Cs2CdTe2 (Ibam)

This crystal was built from Fr2ZnTe2 (Ibam; itself a constructed crystal) by replacing Zn by Cd, then replacing Fr by Cs.

Method
r2SCAN: meta-GGA DFT (our DFT code), gave the structure
HSE06: hybrid DFT (VASP), at the r2SCAN geometry
PBEsol: plane-wave DFT (our DFT code), relaxed for itself
PET-MAD-S 1.6: machine-learned potential, relaxed for itself

Computing times, on virtual CPUs of a shared Intel Xeon server
Method | k-points | One run
r2SCAN (our DFT code) | 5×5×5 | 2.7 min on 2 CPUs
PBEsol (our DFT code) | 5×5×5 | 3.4 min on 1 CPU
r2SCAN+D3(BJ)-ATM (our DFT code) | 5×5×5 | 2.6 min on 1 CPU
TASK (VASP) | 5×5×5 | not given
TPSSh (VASP) | 3×3×3 | not given
HSE06 (VASP) | 3×3×3 | not given
PET-MAD-S 1.6 | n/a | under 1 s on 1 CPU
One run is the wall time to compute the 10-atom cell from scratch, at fixed geometry with those k-points, plus any analysis of its bands, orbitals and charges, which differs between methods.

Spin-orbit coupling is left out of the properties listed below, though the crystal holds Te.

Structure
The crystal is orthorhombic (Ibam). Its primitive cell in extended XYZ format, in Å:
10
Lattice="-4.0059 7.7567 3.7416 4.0059 -7.7567 3.7416 4.0059 7.7567 -3.7416" pbc="T T T"
Cd 0 0 5.612
Cd 0 0 1.871
Te 1.51 1.598 3.742
Te 2.496 6.159 0
Te -2.496 6.159 3.742
Te 6.502 1.598 0
Cs 1.436 5.536 3.742
Cs 2.57 2.221 0
Cs 1.436 9.977 0
Cs 2.57 -2.221 3.742

Properties
Property | Method and value
Band gap (eV) | r2SCAN gives 2.44, HSE06 gives 2.73, PBEsol gives 1.97
Formation energy (eV/atom) | r2SCAN gives −1.109, PBEsol gives −0.899, PET-MAD-S 1.6 gives −1.126
Volume per atom (Å³) | r2SCAN gives 46.50, PBEsol gives 44.14, PET-MAD-S 1.6 gives 45.94
Mean static permittivity | r2SCAN gives 8.1, PBEsol gives 8.8
Bulk modulus (GPa) | PBEsol gives 15, PET-MAD-S 1.6 gives 15
Harmonic-mean electron mass (m_e) | r2SCAN gives 0.260, PBEsol gives 0.231

In r2SCAN the gap is nearly direct; the valence edge is mainly Te p.

Stability
At 0 K, r2SCAN finds no imaginary vibration at the zone centre.